Relaxed structures: In0.25Ga0.75Sb/Al0.75Ga0.25As0.0625Sb0.9375 on GaSb(001)

Each layer is strained to the substrate's lattice, and an alloy is one quasirandom cell.

A superlattice of the two layers (Al19AsGa22In7Sb47), relaxed in r2SCAN:
96
Lattice="8.6394 0 0 0 8.6394 0 0 0 37.3377" pbc="T T T"
In 8.593 -0.001 0.797
Ga 4.367 4.331 0.765
Ga 8.59 4.323 0.78
Ga 4.38 8.626 0.766
Sb 2.16 4.33 2.208
Sb 2.265 8.633 2.296
Sb 6.473 4.317 2.39
Sb 6.389 0.004 2.48
In 2.174 2.187 3.967
Ga 6.454 2.182 3.988
In 2.17 6.456 3.98
Ga 6.456 6.458 3.96
Sb 4.397 2.173 5.629
Sb 8.552 2.16 5.596
Sb 4.419 6.466 5.603
Sb 8.53 6.478 5.574
Ga 4.365 4.333 7.123
Ga 8.586 4.332 7.114
Ga 4.368 8.625 7.125
Ga 8.587 8.626 7.116
Sb 2.167 4.396 8.564
Sb 2.157 8.552 8.585
Sb 6.479 0.002 8.715
Sb 6.464 4.319 8.692
In 2.178 2.167 10.221
Ga 6.458 2.176 10.219
Ga 2.182 6.459 10.199
Ga 6.465 6.465 10.211
Sb 8.631 6.398 11.696
Sb 8.534 2.245 11.792
Sb 4.339 6.478 11.776
Sb 4.424 2.155 11.871
Ga 8.578 4.347 13.348
Ga 4.371 4.341 13.35
Ga 4.389 8.613 13.358
In 8.585 8.614 13.366
Sb 2.154 4.327 14.769
Sb 2.261 8.635 14.863
Sb 6.472 4.347 14.978
Sb 6.393 8.617 15.073
In 2.185 2.19 16.531
Ga 6.448 2.185 16.535
In 2.17 6.453 16.545
Ga 6.455 6.457 16.582
Sb 8.547 2.164 18.14
Sb 4.408 2.182 18.198
Sb 4.395 6.46 18.204
Sb 8.553 6.477 18.167
Al 8.604 0.005 19.694
Al 4.35 4.323 19.747
Al 8.605 4.316 19.701
Al 4.35 8.638 19.712
Sb 2.154 0 21.216
Sb 2.149 4.322 21.227
Sb 6.488 4.329 21.301
Sb 6.483 8.63 21.291
Al 2.156 2.161 22.773
Al 6.482 2.16 22.815
Al 2.165 6.48 22.783
Ga 6.483 6.479 22.828
Sb 0.008 2.167 24.332
Sb 4.311 2.159 24.329
Sb 0.006 6.475 24.334
Sb 4.321 6.482 24.362
Al 0.002 0.003 25.863
Al 4.32 0.023 25.898
Ga 0 4.32 25.862
Al 4.317 4.298 25.894
Sb 2.14 0.025 27.416
Sb 6.503 0.02 27.422
Sb 2.133 4.296 27.413
Sb 6.507 4.303 27.417
Al 2.148 6.481 28.904
Ga 6.497 6.481 28.911
Al 2.044 2.159 29
Ga 6.577 2.162 28.986
Sb 4.324 2.153 30.419
As 8.634 2.157 30.44
Sb 4.325 6.486 30.417
Sb 8.638 6.482 30.449
Al -0.001 0.109 31.882
Al 0 4.211 31.871
Al 4.323 4.318 31.931
Al 4.324 0.002 31.967
Sb 2.157 4.298 33.447
Sb 6.486 4.302 33.432
Sb 2.139 0.021 33.483
Sb 6.504 0.012 33.47
Al 2.183 2.176 35.042
Al 6.465 2.175 35.005
Al 2.16 6.463 34.997
Ga 6.496 6.459 34.96
Sb 8.621 2.247 36.514
Sb 8.617 6.394 36.502
Sb 4.361 6.478 36.534
Sb 4.348 2.16 36.591
